Relaxed structures: R-3m Ba2NF(0001) on P-3m1 CaMg2Bi2(0001)

4 cells of Ba2NF(0001) on 3 of CaMg2Bi2(0001), with [11-20] along [1-100]; the film is strained by +3.1% and +3.1% in the plane and −3.7% along its normal. The learned potential PET-MAD placed the film on the substrate, for up to three pairs of terminations. DFT then relaxed up to 6 Å on each side of the interface, with the rest of the substrate held and the rest of the film rigid, and the same atoms of each slab alone.

The interface (32 Ba, 18 Bi, 9 Ca, 16 F, 18 Mg and 16 N atoms), relaxed in r2SCAN+rVV10:
109
Lattice="0 8.1997 0 -7.1012 -4.0998 0 0 0 60.48" pbc="T T F"
Mg -4.735 -2.73 6.546
Mg -2.368 1.37 6.546
Mg -0.001 5.47 6.546
Bi -7.1 -1.364 7.165
Bi -2.366 -1.364 7.165
Bi -4.733 2.736 7.165
Ca -4.729 0.002 9.133
Ca -7.096 4.101 9.133
Ca -2.362 4.101 9.133
Bi -4.734 -2.733 10.993
Bi -2.367 1.367 10.993
Bi 0 5.466 10.993
Mg -2.367 -1.367 11.986
Mg -4.734 2.733 11.986
Mg 0 2.733 11.986
Mg -4.734 -2.733 13.955
Mg -2.367 1.367 13.955
Mg 0 5.466 13.955
Bi -2.367 -1.367 14.948
Bi -4.734 2.733 14.948
Bi 0 2.733 14.948
Ca -4.734 0 16.796
Ca 0 0 16.796
Ca -2.367 4.1 16.796
Bi -4.734 -2.733 18.644
Bi -2.367 1.367 18.644
Bi 0 5.466 18.644
Mg -2.367 -1.367 19.637
Mg -4.734 2.733 19.637
Mg 0 2.733 19.637
Mg -4.734 -2.733 21.606
Mg -2.367 1.367 21.606
Mg 0 5.466 21.606
Bi -7.094 -1.372 22.597
Bi -2.366 -1.363 22.619
Bi -4.729 2.735 22.601
Ca -7.099 -4.078 24.447
Ca -4.754 0.055 24.444
Ca -2.33 4.009 24.474
Bi -4.682 5.445 26.158
Bi -0.038 5.456 26.289
Mg -2.387 -1.339 26.797
Bi -2.342 1.471 26.883
Mg -4.914 2.838 27.243
Mg -6.826 -1.307 27.256
F -6.191 -1.119 29.047
F -5.52 3.038 29.039
Ba -4.79 0.873 30.397
Ba -4.78 5.16 30.409
Ba -1.038 7.163 30.434
Ba -1.302 3.035 30.519
N -7.09 -3.093 31.83
N -3.502 -1.058 31.918
N -7.076 0.975 31.867
N -3.551 3.032 32.075
Ba -5.942 -1.06 33.372
Ba -2.406 0.966 33.4
Ba -5.869 3.026 33.379
Ba -2.393 5.113 33.398
F -4.723 0.988 35.095
F -1.172 3.038 35.095
F -4.723 5.088 35.095
F -1.172 7.138 35.095
Ba -7.092 -3.113 36.799
Ba -3.541 -1.063 36.799
Ba -7.092 0.987 36.799
Ba -3.541 3.037 36.799
N -5.904 -1.064 38.26
N -2.354 0.986 38.26
N -5.904 3.036 38.26
N -2.354 5.086 38.26
Ba -4.723 0.989 39.725
Ba -1.173 3.038 39.725
Ba -4.723 5.088 39.725
Ba -1.173 7.138 39.725
F -7.09 -3.112 41.424
F -3.539 -1.062 41.424
F -7.09 0.988 41.424
F -3.539 3.038 41.424
Ba -5.908 -1.063 43.129
Ba -2.358 0.987 43.129
Ba -5.908 3.037 43.129
Ba -2.358 5.087 43.129
N -4.721 0.986 44.589
N -1.17 3.036 44.589
N -4.721 5.086 44.589
N -1.17 7.136 44.589
Ba -7.09 -3.111 46.054
Ba -3.54 -1.061 46.054
Ba -7.09 0.989 46.054
Ba -3.54 3.038 46.054
F -5.907 -1.062 47.753
F -2.356 0.988 47.753
F -5.907 3.038 47.753
F -2.356 5.088 47.753
Ba -4.781 0.992 49.607
Ba -1.127 3.04 49.589
Ba -4.781 5.092 49.607
Ba -1.127 7.14 49.589
N -7.089 -3.117 50.919
N -7.089 0.983 50.919
N -3.54 -1.058 51.15
N -3.54 3.041 51.15
Ba -2.427 0.987 52.498
Ba -2.427 5.087 52.498
Ba -5.779 -1.059 52.632
Ba -5.779 3.041 52.632
F -4.691 0.992 53.809
F -4.691 5.092 53.809

The strained slab of R-3m Ba2NF(0001) alone (32 Ba, 16 F and 16 N atoms), relaxed in r2SCAN+rVV10:
64
Lattice="0 8.1997 0 -7.1012 -4.0998 0 0 0 38.4" pbc="T T F"
F -5.916 -1.069 6.936
F -5.915 3.03 6.937
Ba -4.808 0.978 8.119
Ba -4.809 5.079 8.119
Ba -1.066 3.03 8.251
Ba -1.065 7.129 8.251
N -7.07 -3.119 9.585
N -7.066 0.982 9.588
N -3.536 -1.058 9.791
N -3.534 3.042 9.792
Ba -5.823 -1.065 11.143
Ba -2.371 0.982 11.146
Ba -5.823 3.032 11.143
Ba -2.373 5.082 11.147
F -4.704 0.987 12.866
F -1.154 3.037 12.866
F -4.704 5.087 12.866
F -1.154 7.137 12.866
Ba -7.073 -3.114 14.571
Ba -3.523 -1.064 14.571
Ba -7.073 0.986 14.571
Ba -3.523 3.036 14.571
N -5.886 -1.065 16.031
N -2.335 0.985 16.031
N -5.886 3.035 16.031
N -2.335 5.085 16.031
Ba -4.705 0.988 17.496
Ba -1.154 3.038 17.496
Ba -4.705 5.088 17.496
Ba -1.154 7.137 17.496
F -7.072 -3.113 19.195
F -3.521 -1.063 19.195
F -7.072 0.987 19.195
F -3.521 3.037 19.195
Ba -5.89 -1.064 20.9
Ba -2.339 0.986 20.9
Ba -5.89 3.036 20.9
Ba -2.339 5.086 20.9
N -4.702 0.985 22.36
N -1.152 3.035 22.36
N -4.702 5.085 22.36
N -1.152 7.135 22.36
Ba -7.072 -3.112 23.826
Ba -3.521 -1.062 23.826
Ba -7.072 0.988 23.826
Ba -3.521 3.038 23.826
F -5.888 -1.063 25.524
F -2.337 0.987 25.524
F -5.888 3.037 25.524
F -2.337 5.087 25.524
Ba -4.762 0.991 27.378
Ba -1.108 3.039 27.36
Ba -4.762 5.091 27.378
Ba -1.108 7.139 27.36
N -7.071 -3.118 28.69
N -7.071 0.982 28.69
N -3.521 -1.059 28.921
N -3.521 3.041 28.921
Ba -2.408 0.987 30.269
Ba -2.408 5.086 30.269
Ba -5.761 -1.06 30.404
Ba -5.761 3.04 30.404
F -4.672 0.991 31.58
F -4.672 5.091 31.58
